Relaxed structures from a DFT study of these cases:
- an N dangling bond (backed by three Ga) with O in place of the N near the interface of Al2O3 on Al0.25Ga0.75N(0001)
- an N dangling bond (backed by three Ga) near the interface of Al2O3 on Al0.25Ga0.75N(0001)

They can include metastable forms and reference structures, such as a clean host or a free molecule. Learned potentials proposed many of the starting structures, and made any amorphous part.

A periodic cell (Al71Ga56H3N74O80), relaxed in HSE06:
284
Lattice="11.4785 0 0 -0.4415 11.47 0 -0.3357 -0.4538 23.5157" pbc="T T T"
N 3.466 0.891 0.02
N 5.572 3.178 0.05
N 2.51 3.987 0.121
N 10.952 4.779 0.119
N 7.84 5.494 0.074
N 0.794 10.113 0.069
N 8.737 2.394 0.157
N 4.702 6.288 0.21
N 6.918 8.596 0.192
N 6.528 0.167 0.322
N 1.727 7.087 0.285
N 10.038 7.843 0.328
N 3.94 9.332 0.257
N 9.121 10.936 0.329
O 0.351 1.683 0.361
Al 5.162 1.46 0.731
Ga 2.167 2.177 0.735
Ga 7.347 3.717 0.689
Ga 10.475 3.002 0.766
Ga 4.311 4.46 0.769
Ga 1.217 5.257 0.809
Ga 9.569 5.996 0.81
Ga 6.534 6.763 0.783
Ga 2.561 10.626 0.766
Ga 10.953 11.348 0.822
Al 8.278 0.72 0.885
Al 3.481 7.575 0.85
Ga 0.349 8.362 0.855
Ga 8.666 9.098 0.899
Al 5.659 9.837 0.864
N 5.163 1.393 2.676
N 2.152 2.172 2.711
N 10.504 2.976 2.718
N 7.391 3.725 2.689
N 4.307 4.491 2.729
N 6.516 6.799 2.738
N 3.392 7.562 2.737
N 2.545 10.67 2.726
N 8.235 0.683 2.763
N 1.233 5.304 2.762
N 9.606 6.015 2.765
N 0.387 8.309 2.796
N 8.718 9.092 2.816
N 5.653 9.891 2.75
N 10.94 11.366 2.764
Al 6.495 0.183 3.34
Al 3.437 0.932 3.343
Ga 0.358 1.699 3.347
Ga 5.631 3.194 3.32
Ga 3.862 9.367 3.35
Ga 8.726 2.476 3.359
Ga 2.543 3.978 3.35
Ga 10.943 4.75 3.386
Ga 7.825 5.503 3.357
Ga 4.746 6.284 3.353
Al 1.675 7.046 3.377
Ga 10.062 7.808 3.383
Ga 6.947 8.579 3.405
Ga 0.803 10.116 3.405
Ga 9.155 10.889 3.399
N 6.517 0.179 5.242
N 3.401 0.897 5.259
N 0.308 1.722 5.312
N 8.777 2.476 5.317
N 5.64 3.214 5.279
N 2.539 3.978 5.302
N 10.923 4.708 5.345
N 7.807 5.544 5.312
N 4.79 6.315 5.311
N 1.661 7.036 5.276
N 10.031 7.838 5.334
N 3.836 9.387 5.301
N 0.822 10.127 5.348
N 6.985 8.562 5.356
N 9.167 10.839 5.35
Ga 8.281 0.68 5.927
Ga 5.172 1.43 5.901
Ga 2.091 2.192 5.945
Al 10.501 2.957 5.946
Ga 7.41 3.734 5.918
Ga 4.316 4.507 5.891
Ga 9.6 6.027 5.922
Al 6.527 6.806 5.909
Ga 3.425 7.582 5.915
Ga 0.343 8.327 5.938
Al 8.731 9.085 5.932
Ga 5.629 9.869 5.913
Al 2.548 10.632 5.927
Ga 11.386 -0.079 5.962
Ga 1.219 5.255 5.952
N 4.269 4.496 7.832
N 6.532 6.808 7.797
N 8.752 9.099 7.828
N 2.566 10.608 7.827
N -0.058 -0.05 7.92
N 8.283 0.706 7.885
N 5.159 1.446 7.853
N 2.057 2.228 7.923
N 10.498 2.906 7.858
N 7.436 3.702 7.87
N 1.25 5.227 7.928
N 9.617 6.013 7.864
N 3.432 7.623 7.869
N 0.347 8.316 7.887
N 5.584 9.877 7.861
Ga 5.626 3.236 8.439
Ga 4.757 6.299 8.414
Ga 6.96 8.619 8.438
Ga 6.5 0.193 8.502
Ga 3.395 0.923 8.509
Al 0.329 1.69 8.542
Al 8.748 2.45 8.459
Al 2.571 3.971 8.479
Ga 10.906 4.719 8.504
Ga 7.84 5.524 8.467
Ga 1.679 7.054 8.507
Ga 10.057 7.794 8.505
Al 3.856 9.379 8.468
Ga 0.808 10.095 8.535
Ga 9.194 10.887 8.499
N 8.777 2.473 10.342
N 4.77 6.279 10.334
N 5.604 3.271 10.375
N 2.652 3.981 10.39
N 7.811 5.538 10.416
N 6.939 8.7 10.372
N 3.855 9.415 10.365
N 9.216 10.884 10.447
N 6.461 0.207 10.463
N 3.368 0.893 10.479
N 0.304 1.683 10.494
N 10.875 4.7 10.475
N 1.695 7.029 10.481
N 10.062 7.761 10.452
N 0.851 10.044 10.501
Ga 7.405 3.717 10.916
Ga 1.234 5.201 10.889
Ga 5.123 1.514 11.026
Al 10.458 2.934 11.041
Al 4.384 4.562 10.985
Ga 6.504 6.868 10.959
Ga 3.497 7.598 10.97
Ga 8.748 9.108 10.999
Al 5.594 9.909 10.987
Ga 8.283 0.69 11.054
Ga 2.085 2.231 11.065
Ga 0.34 8.256 11.144
Al 2.554 10.602 11.109
Ga -0.058 -0.183 11.182
Ga 9.538 6.011 11.171
H 8.322 0.719 12.594
O 7.336 3.365 12.748
O 1.157 4.99 12.719
O 6.607 7.35 12.723
O 5.334 9.908 12.727
O 4.74 2.021 12.845
O 4.739 4.761 12.751
O 3.884 7.481 12.772
O 9.076 8.959 12.821
O 10.407 2.977 12.867
O 2.593 10.786 12.905
O 1.88 2.428 12.988
O 9.007 6.112 13.005
O 0.239 7.873 13.046
O -0.237 10.726 12.988
Al 5.693 3.381 13.626
Al 8.165 7.647 13.557
Al 8.758 2.848 13.747
Al 0.514 3.561 13.665
Al 5.33 8.295 13.693
Al 4 6.041 13.796
Al 0.839 6.37 13.784
Al 4.167 10.736 13.833
Al 10.582 9.193 13.944
Al 3.328 2.159 13.983
Al 1.144 11.149 14.188
O 8.698 1.278 14.621
O -0.363 5.355 14.596
O 2.416 6.168 14.645
O 5.553 0.399 14.815
O 4.156 3.524 14.845
Al 9.335 5.704 14.794
O 6.974 8.561 14.752
O 5.11 6.781 14.912
O 4.251 9.306 14.865
O 3.111 0.681 14.99
O 9.027 3.955 15.047
O 9.597 7.601 14.986
O 0.45 0.797 15.065
O 6.698 2.909 15.082
O 0.752 9.644 15.121
O 9.486 10.194 15.113
Al 10.176 0.446 15.258
Al 7.054 1.082 15.434
O 0.847 3.351 15.397
O 7.526 5.851 15.532
Al 8.017 9.539 15.836
Al 6.516 7.239 16.006
Al 7.506 4.137 16.18
Al -0.114 4.741 16.326
Al 4.525 0.749 16.354
Al 2.364 6.346 16.416
O 7.28 11.006 16.403
Al 0.556 1.93 16.556
Al 4.357 3.856 16.587
Al 4.035 9.027 16.554
O 2.521 8.097 16.727
O 10.318 1.288 16.775
O 9.752 5.689 16.815
Al 0.992 9.101 16.77
O 0.748 6.141 16.864
Al 9.647 7.469 16.908
O 6.161 1.329 17.034
O 7.99 8.172 16.977
O 3.825 2.26 17.133
O 5.934 4.413 17.23
O 5.313 7.944 17.224
O 3.274 5.111 17.287
O 10.808 8.772 17.298
O 3.958 10.656 17.299
O -0.198 3.413 17.551
O 8.495 3.704 17.665
Al 7.172 0.278 17.927
Al 9.616 2.386 17.949
O 1.516 1.325 17.996
O 1.563 9.799 18.358
O 8.494 1.101 18.641
Al 9.08 5.244 18.556
Al 3.263 2.231 18.808
O 9.722 7.111 18.859
Al 5.062 7.585 18.946
Al 5.886 4.546 19.05
Al 10.28 9.213 18.97
Al 1.521 -0.089 19.098
O 5.904 10.706 19.091
O 2.107 3.59 19.212
Al 2.924 5.219 19.246
O 8.683 10.013 19.221
Al 4.084 10.569 19.215
O -0.635 10.926 19.177
Al 0.275 3.368 19.336
O 4.645 5.921 19.304
O 3.736 8.732 19.271
O 1.68 6.562 19.361
O 3.401 0.525 19.468
O 10.553 2.068 19.478
O 4.786 3.194 19.532
O 10.638 4.844 19.492
Al 1.937 8.366 19.531
Al 9.848 0.398 19.568
O 7.524 5.117 19.575
Al -0.191 6.572 19.694
Al 7.108 9.606 19.734
O 6.482 8.019 19.817
O 0.11 8.427 19.955
O 1.59 -0.361 21.002
O 6.711 2.011 21.237
O 0.544 3.546 21.208
O 3.04 5.032 21.178
O 3.975 10.53 21.197
O 9.267 0.524 21.281
O 3.401 2.199 21.431
Al 5.217 2.857 21.415
O 5.785 4.68 21.429
O 2.036 8.582 21.353
Al 3.17 0.374 21.544
O 8.927 3.767 21.48
Al 7.582 5.042 21.513
O 10.801 6.282 21.459
O 7.235 9.671 21.505
O 8.007 6.84 21.611
O 4.812 7.556 21.608
O 10.02 9.195 21.632
Al 0.466 9.526 21.628
Al 2.229 3.547 21.748
Al 10.586 4.459 21.713
Al 8.333 2.037 21.773
Al 6.615 7.991 21.76
Al 4.459 5.809 21.856
Al 3.658 8.921 21.904
Al 9.618 7.457 22.016
Al 8.748 10.399 22.023
H 6.221 -0.307 22.814
H 1.362 6.656 22.782

A periodic cell (Al71Ga56H3N74O80, charge +1, net moment 1 μB), relaxed in HSE06:
284
Lattice="11.4785 0 0 -0.4415 11.47 0 -0.3357 -0.4538 23.5157" pbc="T T T"
N 3.467 0.897 0.013
N 5.575 3.181 0.045
N 2.514 3.986 0.114
N 10.959 4.778 0.125
N 7.847 5.495 0.079
N 0.792 10.117 0.067
N 8.742 2.396 0.167
N 4.704 6.29 0.214
N 6.918 8.598 0.194
N 6.53 0.17 0.324
N 1.73 7.09 0.285
N 10.042 7.846 0.329
N 3.941 9.337 0.255
N 9.121 10.938 0.329
O 0.352 1.685 0.363
Al 5.163 1.46 0.732
Ga 2.166 2.179 0.737
Ga 7.354 3.72 0.698
Ga 10.481 3.003 0.777
Ga 4.31 4.463 0.772
Ga 1.224 5.26 0.81
Ga 9.576 5.999 0.815
Ga 6.537 6.765 0.787
Ga 2.56 10.63 0.765
Ga 10.952 11.35 0.825
Al 8.28 0.721 0.892
Al 3.482 7.58 0.853
Ga 0.352 8.365 0.857
Ga 8.667 9.098 0.901
Al 5.66 9.84 0.866
N 5.165 1.397 2.676
N 2.153 2.174 2.712
N 10.506 2.978 2.726
N 7.392 3.727 2.694
N 4.31 4.492 2.729
N 6.519 6.801 2.741
N 3.394 7.565 2.739
N 2.546 10.673 2.726
N 8.236 0.685 2.769
N 1.237 5.306 2.762
N 9.609 6.017 2.769
N 0.389 8.312 2.797
N 8.72 9.095 2.818
N 5.654 9.894 2.753
N 10.941 11.369 2.767
Al 6.497 0.186 3.342
Al 3.439 0.934 3.344
Ga 5.632 3.196 3.323
Ga 0.36 1.7 3.35
Ga 8.728 2.478 3.364
Ga 2.545 3.979 3.351
Ga 10.947 4.753 3.389
Ga 7.828 5.505 3.36
Ga 4.748 6.287 3.352
Al 1.678 7.049 3.377
Ga 10.064 7.811 3.384
Ga 6.948 8.582 3.406
Ga 3.863 9.37 3.35
Ga 0.805 10.119 3.405
Ga 9.157 10.891 3.402
N 6.519 0.182 5.247
N 3.403 0.899 5.262
N 0.31 1.724 5.317
N 8.778 2.478 5.325
N 5.642 3.216 5.285
N 2.542 3.98 5.303
N 10.926 4.71 5.349
N 7.808 5.546 5.316
N 4.792 6.317 5.311
N 1.663 7.04 5.278
N 10.032 7.843 5.337
N 3.838 9.39 5.304
N 6.986 8.566 5.361
N 0.823 10.13 5.351
N 9.168 10.842 5.357
Ga 8.282 0.683 5.928
Ga 5.173 1.431 5.902
Ga 2.094 2.195 5.943
Al 10.503 2.96 5.947
Ga 7.412 3.737 5.919
Ga 4.317 4.51 5.888
Ga 1.222 5.258 5.948
Ga 9.602 6.03 5.918
Al 6.527 6.809 5.907
Ga 3.428 7.585 5.913
Ga 0.345 8.331 5.936
Al 8.732 9.088 5.933
Ga 5.63 9.871 5.913
Al 2.549 10.634 5.927
Ga 11.387 -0.077 5.962
N 4.27 4.499 7.832
N 6.532 6.811 7.799
N 8.753 9.102 7.835
N 2.566 10.61 7.831
N -0.059 -0.048 7.927
N 8.285 0.709 7.898
N 5.161 1.447 7.86
N 2.059 2.23 7.925
N 10.498 2.908 7.867
N 7.437 3.704 7.88
N 1.253 5.231 7.927
N 9.619 6.017 7.862
N 3.436 7.626 7.87
N 0.348 8.32 7.889
N 5.587 9.882 7.867
Ga 5.622 3.24 8.434
Ga 4.758 6.3 8.412
Ga 6.96 8.62 8.435
Ga 6.501 0.194 8.499
Ga 3.394 0.924 8.507
Al 0.333 1.692 8.539
Al 8.749 2.454 8.457
Al 2.572 3.974 8.473
Ga 10.91 4.726 8.495
Ga 7.843 5.532 8.458
Ga 1.682 7.058 8.499
Ga 10.059 7.795 8.501
Al 3.857 9.382 8.467
Ga 0.809 10.098 8.533
Ga 9.196 10.888 8.496
N 4.77 6.278 10.338
N 8.774 2.478 10.363
N 5.597 3.274 10.376
N 2.652 3.984 10.386
N 7.816 5.547 10.411
N 6.94 8.7 10.373
N 3.858 9.419 10.368
N 6.465 0.21 10.485
N 3.368 0.893 10.482
N 0.306 1.685 10.498
N 10.88 4.708 10.468
N 1.697 7.036 10.476
N 10.064 7.761 10.453
N 0.85 10.048 10.507
N 9.218 10.883 10.465
Ga 7.391 3.735 10.889
Ga 1.238 5.209 10.877
Ga 8.286 0.686 11.041
Ga 5.119 1.519 11.022
Al 10.472 2.946 11.024
Al 4.376 4.564 10.989
Ga 6.504 6.869 10.951
Ga 3.497 7.6 10.964
Ga 8.747 9.098 10.997
Al 5.596 9.903 10.988
Ga 2.089 2.237 11.058
Ga 0.343 8.256 11.134
Al 2.554 10.602 11.104
Ga -0.05 -0.179 11.184
Ga 9.543 6.012 11.168
O 7.323 3.403 12.736
O 1.172 5.008 12.71
O 6.609 7.338 12.721
O 5.346 9.904 12.732
O 4.753 2.009 12.847
O 4.715 4.744 12.768
O 3.884 7.486 12.768
O 9.07 8.949 12.821
O 10.416 3.023 12.853
O 2.587 10.777 12.91
O 1.895 2.441 12.985
O 9.007 6.088 13.018
O 0.24 7.875 13.042
O -0.262 10.736 13.004
H 8.55 0.679 13.381
Al 5.687 3.37 13.631
Al 8.164 7.632 13.553
Al 8.773 2.987 13.684
Al 0.541 3.586 13.653
Al 5.336 8.283 13.69
Al 3.995 6.05 13.79
Al 0.848 6.379 13.782
Al 4.158 10.7 13.826
Al 10.584 9.16 13.941
Al 3.335 2.139 13.981
Al 1.155 11.127 14.187
O 8.721 1.163 14.25
O -0.355 5.362 14.592
O 2.419 6.162 14.649
O 6.97 8.562 14.748
O 5.489 0.39 14.816
Al 9.349 5.716 14.821
O 4.216 3.458 14.877
O 5.117 6.772 14.905
O 4.251 9.287 14.866
O 3.076 0.683 15.007
O 9.596 7.606 14.985
O 0.477 0.791 15.05
O 6.797 2.842 15.063
O 9.05 3.942 15.07
O 0.735 9.631 15.122
O 9.47 10.19 15.092
Al 10.251 0.409 15.173
O 0.861 3.362 15.38
Al 6.937 1.068 15.467
O 7.523 5.838 15.536
Al 8.002 9.55 15.829
Al 6.511 7.235 16.005
Al 7.511 4.133 16.2
Al -0.106 4.744 16.323
O 7.288 11.078 16.331
Al 4.428 0.739 16.383
Al 2.359 6.344 16.421
Al 0.533 1.944 16.518
O 10.179 1.426 16.56
Al 4.333 3.837 16.617
Al 4.023 9.01 16.555
O 2.508 8.093 16.72
O 9.749 5.696 16.801
Al 0.98 9.097 16.779
O 0.743 6.144 16.869
Al 9.639 7.477 16.919
O 7.98 8.189 16.969
O 6.093 1.306 17.053
O 3.781 2.259 17.193
O 5.932 4.378 17.225
O 5.308 7.934 17.222
O 3.267 5.109 17.29
O 10.79 8.785 17.3
O 3.928 10.637 17.294
O -0.199 3.406 17.533
O 8.489 3.715 17.675
Al 7.156 0.277 17.921
O 1.398 1.248 17.916
Al 9.61 2.391 17.915
O 1.552 9.788 18.364
O 8.506 1.085 18.59
Al 9.087 5.25 18.565
Al 3.38 2.267 18.924
O 9.714 7.105 18.851
Al 5.057 7.578 18.95
Al 10.263 9.205 18.984
Al 1.495 -0.086 19.069
Al 5.909 4.554 19.055
O 5.891 10.693 19.066
O 2.128 3.564 19.217
O 8.659 10.01 19.198
Al 4.061 10.557 19.211
O -0.658 10.911 19.193
Al 0.282 3.351 19.321
Al 2.917 5.221 19.251
O 4.65 5.907 19.293
O 3.727 8.72 19.263
O 3.381 0.526 19.441
O 10.545 2.056 19.436
O 1.678 6.556 19.361
O 10.653 4.84 19.468
Al 1.927 8.363 19.536
Al 9.834 0.394 19.568
O 4.851 3.189 19.558
O 7.535 5.127 19.58
Al -0.191 6.564 19.694
Al 7.093 9.603 19.737
O 6.477 8.014 19.817
O 0.101 8.413 19.953
O 1.582 -0.356 20.992
O 6.724 2 21.249
O 0.542 3.534 21.195
O 3.047 5.027 21.173
O 3.963 10.53 21.178
O 9.26 0.526 21.276
O 3.407 2.199 21.391
O 5.795 4.688 21.442
O 2.029 8.586 21.353
Al 3.156 0.369 21.544
Al 5.248 2.861 21.466
O 8.934 3.767 21.481
Al 7.591 5.049 21.528
O 10.792 6.27 21.453
O 7.226 9.675 21.503
O 8.007 6.846 21.614
O 4.807 7.556 21.604
O 10.011 9.196 21.622
Al 0.46 9.535 21.628
Al 2.227 3.544 21.743
Al 10.592 4.451 21.725
Al 8.342 2.039 21.789
Al 6.612 7.992 21.765
Al 4.46 5.81 21.864
Al 3.653 8.922 21.903
Al 9.62 7.457 22.018
Al 8.741 10.401 22.025
H 6.229 -0.303 22.816
H 1.365 6.661 22.782

A periodic cell (Al71Ga56H3N74O80, charge +2), relaxed in HSE06:
284
Lattice="11.4785 0 0 -0.4415 11.47 0 -0.3357 -0.4538 23.5157" pbc="T T T"
N 3.466 0.899 0.015
N 5.575 3.181 0.05
N 2.514 3.986 0.114
N 10.957 4.777 0.132
N 7.846 5.495 0.085
N 0.79 10.119 0.072
N 8.741 2.396 0.174
N 4.703 6.29 0.218
N 6.917 8.598 0.201
N 6.529 0.171 0.332
N 1.728 7.09 0.287
N 10.04 7.847 0.335
N 3.939 9.338 0.259
N 9.119 10.939 0.338
O 0.349 1.686 0.373
Al 5.163 1.46 0.734
Ga 2.165 2.18 0.735
Ga 7.354 3.72 0.701
Ga 10.478 3.004 0.781
Ga 4.309 4.464 0.772
Ga 1.224 5.261 0.809
Ga 9.574 6 0.817
Ga 6.536 6.765 0.788
Ga 2.559 10.631 0.764
Ga 10.95 11.35 0.829
Al 8.278 0.722 0.898
Al 3.481 7.58 0.853
Ga 0.351 8.366 0.857
Ga 8.666 9.1 0.906
Al 5.658 9.841 0.869
N 5.165 1.397 2.683
N 2.152 2.176 2.714
N 10.503 2.979 2.736
N 7.393 3.728 2.703
N 4.309 4.494 2.731
N 6.517 6.802 2.745
N 3.393 7.567 2.741
N 2.544 10.675 2.727
N 8.236 0.687 2.781
N 1.237 5.307 2.764
N 9.608 6.02 2.773
N 0.389 8.314 2.8
N 8.719 9.098 2.827
N 5.653 9.898 2.76
N 10.938 11.37 2.776
Al 6.496 0.188 3.347
Al 3.436 0.935 3.34
Ga 0.361 1.702 3.346
Ga 5.63 3.199 3.319
Ga 2.544 3.981 3.347
Ga 4.746 6.289 3.349
Ga 3.859 9.371 3.345
Ga 8.727 2.479 3.369
Ga 10.947 4.757 3.385
Ga 7.827 5.509 3.357
Al 1.677 7.051 3.374
Ga 10.065 7.813 3.381
Ga 6.947 8.582 3.403
Ga 0.805 10.119 3.401
Ga 9.155 10.893 3.406
N 6.521 0.186 5.265
N 3.4 0.901 5.262
N 0.311 1.727 5.318
N 8.776 2.478 5.347
N 5.639 3.221 5.285
N 2.541 3.983 5.303
N 10.926 4.715 5.349
N 7.808 5.55 5.317
N 4.79 6.32 5.313
N 1.662 7.043 5.278
N 10.033 7.845 5.338
N 3.835 9.392 5.303
N 6.985 8.567 5.363
N 0.823 10.131 5.352
N 9.165 10.847 5.377
Ga 8.282 0.686 5.932
Ga 5.163 1.441 5.889
Ga 2.094 2.2 5.937
Al 10.511 2.967 5.938
Ga 7.404 3.748 5.909
Ga 4.314 4.516 5.884
Ga 1.223 5.262 5.943
Ga 9.603 6.033 5.913
Al 6.524 6.81 5.904
Ga 3.426 7.586 5.909
Ga 0.345 8.332 5.932
Al 8.731 9.083 5.925
Ga 5.625 9.864 5.899
Al 2.549 10.635 5.922
Ga -0.083 -0.073 5.951
N 4.269 4.504 7.831
N 6.53 6.816 7.8
N 8.752 9.095 7.835
N 2.568 10.612 7.831
N -0.049 -0.045 7.927
N 5.147 1.458 7.854
N 2.057 2.235 7.924
N 10.508 2.919 7.862
N 7.43 3.719 7.876
N 1.256 5.236 7.927
N 9.618 6.019 7.862
N 3.434 7.627 7.87
N 0.348 8.323 7.889
N 5.579 9.872 7.861
N 8.283 0.713 7.972
Ga 6.444 0.18 8.447
Al 8.762 2.506 8.412
Ga 5.616 3.25 8.428
Ga 4.755 6.303 8.412
Ga 6.956 8.618 8.433
Ga 3.381 0.928 8.504
Al 0.338 1.699 8.535
Al 2.573 3.978 8.471
Ga 10.919 4.74 8.49
Ga 7.842 5.545 8.457
Ga 1.683 7.061 8.497
Ga 10.066 7.79 8.501
Al 3.849 9.377 8.465
Ga 0.817 10.095 8.533
Ga 9.234 10.854 8.456
N 4.772 6.281 10.339
N 8.783 2.503 10.353
N 5.597 3.276 10.372
N 2.655 3.987 10.386
N 7.817 5.551 10.415
N 6.939 8.71 10.371
N 3.858 9.424 10.369
N 6.456 0.214 10.485
Ga 8.275 0.699 10.548
N 3.366 0.894 10.482
N 0.307 1.688 10.496
N 10.881 4.718 10.465
N 1.698 7.043 10.474
N 10.062 7.77 10.455
N 0.845 10.053 10.509
N 9.216 10.892 10.488
Ga 7.378 3.753 10.895
Ga 1.244 5.217 10.876
Ga 5.102 1.534 11.025
Al 10.493 2.962 11.024
Al 4.376 4.569 10.993
Ga 6.501 6.874 10.958
Ga 3.497 7.601 10.966
Ga 8.74 9.088 11.007
Al 5.59 9.894 10.997
Ga 2.092 2.245 11.065
Ga 0.344 8.258 11.14
Al 2.553 10.603 11.107
Ga -0.031 -0.164 11.198
Ga 9.546 6.019 11.175
O 7.327 3.337 12.721
O 1.18 5.014 12.704
O 6.615 7.356 12.721
O 5.354 9.929 12.74
O 4.75 1.993 12.849
O 10.418 3.022 12.842
O 4.733 4.737 12.772
O 3.898 7.491 12.766
O 9.06 8.968 12.828
O 2.58 10.77 12.91
O 1.895 2.446 12.986
O 9.003 6.091 13.016
O 0.237 7.873 13.042
O -0.274 10.747 13.012
H 8.629 0.46 13.474
Al 5.691 3.346 13.637
Al 8.167 7.638 13.566
Al 8.781 2.97 13.681
Al 0.539 3.604 13.661
Al 5.341 8.293 13.7
Al 4.009 6.053 13.787
Al 0.856 6.379 13.786
Al 4.145 10.706 13.838
Al 3.329 2.133 13.99
Al 10.585 9.148 13.961
O 8.795 1.12 14.159
Al 1.155 11.118 14.194
O -0.351 5.341 14.574
O 2.432 6.158 14.641
O 5.472 0.393 14.834
Al 9.355 5.711 14.819
O 6.972 8.573 14.754
O 4.238 3.435 14.882
O 5.126 6.778 14.903
O 4.253 9.289 14.868
O 3.073 0.668 15.005
O 9.606 7.607 14.976
O 0.496 0.786 15.068
O 6.834 2.807 15.061
O 9.051 3.934 15.058
O 0.72 9.618 15.119
O 9.459 10.192 15.098
Al 10.281 0.4 15.19
O 0.876 3.362 15.381
Al 6.887 1.066 15.527
O 7.526 5.834 15.526
Al 7.995 9.559 15.849
Al 6.515 7.234 16.011
Al 7.521 4.132 16.202
Al -0.098 4.747 16.323
O 7.284 11.1 16.338
Al 4.393 0.734 16.409
Al 2.366 6.348 16.414
O 10.171 1.449 16.541
Al 0.542 1.953 16.525
Al 4.327 3.833 16.624
Al 4.025 9.008 16.561
O 2.511 8.095 16.712
O 9.753 5.691 16.785
O 0.739 6.169 16.83
Al 0.977 9.086 16.782
Al 9.644 7.472 16.923
O 7.982 8.182 16.967
O 6.061 1.3 17.095
O 3.759 2.261 17.201
O 5.935 4.367 17.215
O 5.311 7.933 17.224
O 3.26 5.107 17.284
O 10.782 8.79 17.299
O 3.918 10.629 17.302
O -0.188 3.411 17.533
O 8.495 3.718 17.672
O 1.39 1.236 17.914
Al 9.615 2.395 17.917
Al 7.15 0.283 17.953
O 1.545 9.78 18.365
O 8.51 1.091 18.591
Al 9.088 5.25 18.569
O 9.712 7.095 18.841
Al 3.387 2.268 18.944
Al 5.057 7.575 18.954
Al 10.262 9.211 18.985
Al 1.494 -0.09 19.072
Al 5.912 4.553 19.052
O 5.888 10.685 19.076
O 2.13 3.564 19.223
O 8.653 10.011 19.189
Al 4.057 10.55 19.223
O -0.661 10.911 19.2
Al 0.284 3.354 19.327
Al 2.915 5.223 19.255
O 4.65 5.902 19.285
O 3.723 8.713 19.265
O 3.379 0.523 19.441
O 10.55 2.057 19.434
O 1.67 6.553 19.352
O 10.653 4.839 19.465
Al 1.921 8.358 19.539
Al 9.836 0.399 19.576
O 4.86 3.187 19.558
O 7.535 5.124 19.579
Al -0.197 6.562 19.7
Al 7.095 9.596 19.744
O 6.478 8.008 19.821
O 0.093 8.408 19.954
O 1.581 -0.358 20.994
O 0.54 3.537 21.199
O 3.046 5.031 21.174
O 3.958 10.526 21.181
O 9.26 0.526 21.28
O 6.724 1.995 21.253
O 3.408 2.199 21.385
O 5.794 4.687 21.446
O 2.023 8.581 21.355
Al 3.155 0.368 21.546
Al 5.251 2.861 21.469
O 8.933 3.766 21.485
Al 7.59 5.048 21.53
O 10.785 6.268 21.456
O 7.228 9.672 21.508
O 8.005 6.844 21.618
O 4.805 7.554 21.607
O 10.009 9.197 21.626
Al 0.457 9.535 21.631
Al 2.227 3.547 21.742
Al 10.589 4.449 21.734
Al 8.34 2.038 21.795
Al 6.61 7.99 21.771
Al 4.46 5.809 21.869
Al 3.649 8.918 21.906
Al 9.617 7.457 22.023
Al 8.74 10.402 22.033
H 6.231 -0.301 22.823
H 1.365 6.662 22.783
